Relaxed point defects in Ag2AlScSi4O12 (C2)

Each is one defect in a periodic cell, named by the atoms that it adds and removes. Nearby atoms may have rearranged, and its site needn't be the most stable one. Unless it was free, the lattice is the bulk crystal's, which may come from another functional.

One O vacancy (Ag12Al6O71Sc6Si24), relaxed in HSE06:
119
Lattice="-1.5873 8.924 5.1188 6.5733 0 10.2005 11.3353 0 -5.1558" pbc="T T T"
Sc 10.55 0.924 -2.603
O 9.048 2.252 -2.429
O 13.474 0.039 -1.378
O 3.712 0.072 -1.312
O 6.716 0.055 -1.328
O 8.624 4.564 -1.331
O 11.065 0.609 -0.569
Si 12.646 0.794 -0.176
O 6.273 2.361 -0.189
Si 7.812 5.321 -0.128
Al 9.761 8.006 -0.05
Si 2.826 0.668 -0.039
Ag 9.786 2.662 -0.035
Al 5.115 3.807 -0.031
Si 6.875 0.887 0.092
O 13.271 2.248 0.105
Si 11.747 5.249 0.07
O 8.371 6.783 0.16
O 8.447 0.676 0.495
O 6.017 0.131 1.263
O 7.926 4.46 1.275
O 10.901 4.483 1.257
Ag 3.56 2.306 1.485
O 5.431 3.913 1.812
O 10.24 8.246 1.795
O 10.474 2.218 2.409
O 0.706 2.251 2.394
Si 6.952 3.755 2.401
O 5.565 6.765 2.418
Si 11.761 8.047 2.376
Sc 8.944 0.939 2.531
Ag 13.818 1.846 2.49
Sc 4.085 5.448 2.58
Ag 8.967 6.307 2.551
O 7.471 2.285 2.692
Si 1.252 3.713 2.717
Si 11.002 3.691 2.701
O 2.547 6.703 2.675
Si 6.115 8.231 2.713
O 12.211 6.568 2.775
O 2.805 3.792 3.254
O 12.534 3.797 3.261
O 7.641 8.305 3.286
O 5.095 0.026 3.776
O 11.877 0.079 3.768
O 0.266 4.397 3.82
O 10.005 4.407 3.793
O 7.04 4.588 3.814
O 14.344 5.082 4.542
O 9.451 0.639 4.564
O 4.596 5.12 4.585
O 4.721 2.346 4.919
O 14.43 2.3 4.879
O -0.254 6.672 4.925
O 9.529 6.717 4.918
Si 11.027 0.832 4.962
Si 6.165 5.317 5.004
Ag 13.117 7.166 5.034
Ag 8.145 2.684 5.125
Al 3.322 3.51 5.085
Al 13.051 3.552 5.068
Ag 3.301 7.148 5.106
Al 8.168 8.019 5.088
Si 15.051 0.848 5.157
Si 5.281 0.875 5.162
Si 10.17 5.27 5.191
O 11.661 2.277 5.266
O 6.77 6.776 5.295
O 6.853 0.641 5.603
O 16.62 0.652 5.565
O 1.985 5.073 5.629
O 11.747 5.084 5.589
O 1.436 8.517 6.34
O 4.425 0.134 6.374
O 14.199 0.105 6.356
O 16.084 4.429 6.352
O 6.333 4.45 6.401
O 9.356 4.509 6.409
O 11.201 8.875 6.361
O 3.81 3.829 6.917
O 13.56 3.836 6.893
O 8.671 8.293 6.894
Si 15.095 3.719 7.45
O 13.725 6.749 7.435
Si 5.337 3.721 7.487
O 3.946 6.758 7.516
Si 10.2 8.18 7.459
Sc 7.362 0.917 7.646
Ag 12.19 1.857 7.63
O 8.885 2.239 7.574
Sc 12.256 5.436 7.575
Sc 2.491 5.388 7.661
Ag 7.344 6.321 7.666
O 5.887 2.261 7.814
Si 9.425 3.711 7.848
O 10.73 6.707 7.779
Si 4.485 8.235 7.81
Si 14.265 8.219 7.75
O 6.026 8.311 8.384
O 10.949 3.823 8.455
O 8.44 4.443 8.932
O 5.435 4.556 8.907
O 13.285 8.915 8.871
O 12.805 5.17 9.643
O 7.834 0.474 9.67
O 7.956 6.767 10.01
Si 4.582 5.288 10.105
Ag 6.669 2.663 10.177
Ag 11.445 7.222 10.193
Al 6.545 8.038 10.195
Si 8.597 5.329 10.316
O 5.19 6.746 10.397
O 10.185 5.146 10.715
O 7.752 4.564 11.504
O 9.602 8.89 11.484
O 7.078 8.297 12.002
Si 8.603 8.182 12.577
Ag 5.798 6.306 12.761
O 4.451 8.282 13.476
